Relaxed structures: Fm-3m Al(110) on Fd-3m ZnAl2O4(110)

4 cells of Al(110) on 1 of ZnAl2O4(110), with [1-10] along [1-10]; the film is strained by +1.3% and +1.3% in the plane and −0.8% along its normal. The learned potential PET-MAD placed the film on the substrate, for up to three pairs of terminations. DFT then relaxed up to 6 Å on each side of the interface, with the rest of the substrate held and the rest of the film rigid, and the same atoms of each slab alone.

The interface (Al64O56Zn14), relaxed in r2SCAN+rVV10:
134
Lattice="5.7 0 0 0 8.0611 0 0 0 46.08" pbc="T T F"
O 2.866 4.608 6.653
O 2.851 1.198 7.136
Al 2.853 3.015 7.184
Zn 2.852 5.989 7.961
O 1.526 2.832 8.41
O 4.173 2.827 8.417
O 1.37 7.19 8.407
O 4.332 7.191 8.41
Al 1.566 0.882 8.478
Al 4.135 0.881 8.482
Zn 5.697 3.913 8.542
O 0.002 0.923 9.468
Al 0.001 7.003 9.61
O 2.848 1.16 9.758
Al 2.848 3.041 9.877
O 2.85 4.896 9.915
O 0 5.151 9.916
Zn 0 1.968 11.181
O 1.558 3.135 11.222
O 4.139 3.135 11.223
Al 1.438 5.068 11.19
Al 4.261 5.068 11.189
O 1.243 6.94 11.194
O 4.456 6.94 11.195
Zn 2.85 7.971 11.26
O 2.85 4.924 12.459
O 0 5.153 12.459
Al 2.85 3.023 12.621
Al 0 7.053 12.621
O 0 0.893 12.783
O 2.85 1.122 12.783
Al 1.425 1.008 14.046
Al 4.275 1.008 14.046
O 1.587 2.908 14.046
O 4.113 2.908 14.046
Zn 0 4.03 14.046
Zn 2.85 6.046 14.046
O 1.263 7.168 14.046
O 4.437 7.168 14.046
O 0 0.893 15.309
O 2.85 1.122 15.309
Al 2.85 3.023 15.471
Al 0 7.053 15.471
O 2.85 4.924 15.633
O 0 5.153 15.633
Zn 2.85 0 16.896
Zn 0 2.015 16.896
O 1.587 3.137 16.896
O 4.113 3.137 16.896
Al 1.425 5.038 16.896
Al 4.275 5.038 16.896
O 1.263 6.939 16.896
O 4.437 6.939 16.896
O 2.85 4.924 18.159
O 0 5.153 18.159
Al 2.85 3.023 18.321
Al 0 7.053 18.321
O 0 0.893 18.483
O 2.85 1.122 18.483
Al 1.425 1.008 19.746
Al 4.275 1.008 19.746
O 1.587 2.908 19.746
O 4.113 2.908 19.746
Zn 0 4.03 19.746
Zn 2.85 6.046 19.746
O 1.263 7.168 19.746
O 4.437 7.168 19.746
O 0 0.893 21.009
O 2.85 1.122 21.009
Al 2.85 3.023 21.171
Al 0 7.053 21.171
O 2.85 4.924 21.333
O 0 5.153 21.333
Zn 2.85 7.981 22.528
Zn 0 2.03 22.579
O 1.578 3.144 22.573
O 4.122 3.144 22.573
Al 1.417 5.044 22.609
Al 4.283 5.044 22.609
O 1.247 6.926 22.6
O 4.453 6.926 22.599
O 2.85 4.916 23.863
O 0 5.111 23.93
O 2.85 1.171 24.043
Al 2.85 3.054 23.951
Al 0 6.991 24.133
O 0 0.947 24.217
Al 1.496 0.949 25.253
Al 4.204 0.949 25.253
O 1.544 2.846 25.403
O 4.157 2.846 25.403
Zn 2.85 6.115 25.447
O 1.334 7.255 25.351
O 4.366 7.255 25.351
Zn 0 4.153 25.714
O 2.85 1.105 26.634
Al 2.85 3.027 26.653
O 2.85 4.777 26.85
Al 0 4.915 28.252
Al 2.85 0.748 28.397
Al 0 0.853 28.438
Al 2.85 5.049 28.564
Al 1.446 2.889 29.632
Al 4.255 2.889 29.633
Al 1.39 6.927 29.729
Al 4.31 6.927 29.729
Al 0 4.872 31.142
Al 0 0.908 31.186
Al 2.85 0.898 31.19
Al 2.85 4.877 31.254
Al 1.401 2.89 32.581
Al 4.3 2.89 32.581
Al 1.413 6.92 32.576
Al 4.287 6.92 32.576
Al 0 0.873 34.066
Al 2.85 0.873 34.066
Al 0 4.904 34.066
Al 2.85 4.904 34.066
Al 1.425 2.887 35.49
Al 4.275 2.887 35.49
Al 1.425 6.917 35.49
Al 4.275 6.917 35.49
Al 0 0.872 36.842
Al 2.85 0.872 36.842
Al 0 4.902 36.842
Al 2.85 4.902 36.842
Al 1.423 2.887 38.308
Al 4.273 2.887 38.308
Al 1.423 6.918 38.308
Al 4.273 6.918 38.308
Al 2.848 0.87 39.592
Al 5.698 0.87 39.592
Al 2.848 4.901 39.592
Al 5.698 4.901 39.592

The strained slab of Fm-3m Al(110) alone (Al36), relaxed in r2SCAN+rVV10:
36
Lattice="5.7 0 0 0 8.0611 0 0 0 25.6" pbc="T T F"
Al 0.002 0.869 7.142
Al 2.852 0.869 7.142
Al 0.002 4.899 7.142
Al 2.852 4.899 7.142
Al 1.427 2.884 8.423
Al 4.277 2.884 8.423
Al 1.427 6.915 8.423
Al 4.277 6.915 8.423
Al 0.001 0.869 9.913
Al 2.851 0.869 9.913
Al 0.001 4.9 9.913
Al 2.851 4.9 9.913
Al 1.426 2.885 11.305
Al 4.276 2.885 11.305
Al 1.426 6.915 11.305
Al 4.276 6.915 11.305
Al 0.001 0.87 12.794
Al 2.851 0.87 12.794
Al 0.001 4.9 12.794
Al 2.851 4.9 12.794
Al 1.426 2.883 14.218
Al 4.276 2.883 14.218
Al 1.426 6.914 14.218
Al 4.276 6.914 14.218
Al 0.001 0.869 15.57
Al 2.851 0.869 15.57
Al 0.001 4.899 15.57
Al 2.851 4.899 15.57
Al 1.423 2.884 17.037
Al 4.273 2.884 17.037
Al 1.423 6.915 17.037
Al 4.273 6.915 17.037
Al 2.849 0.867 18.321
Al 5.699 0.867 18.321
Al 2.849 4.897 18.321
Al 5.699 4.897 18.321
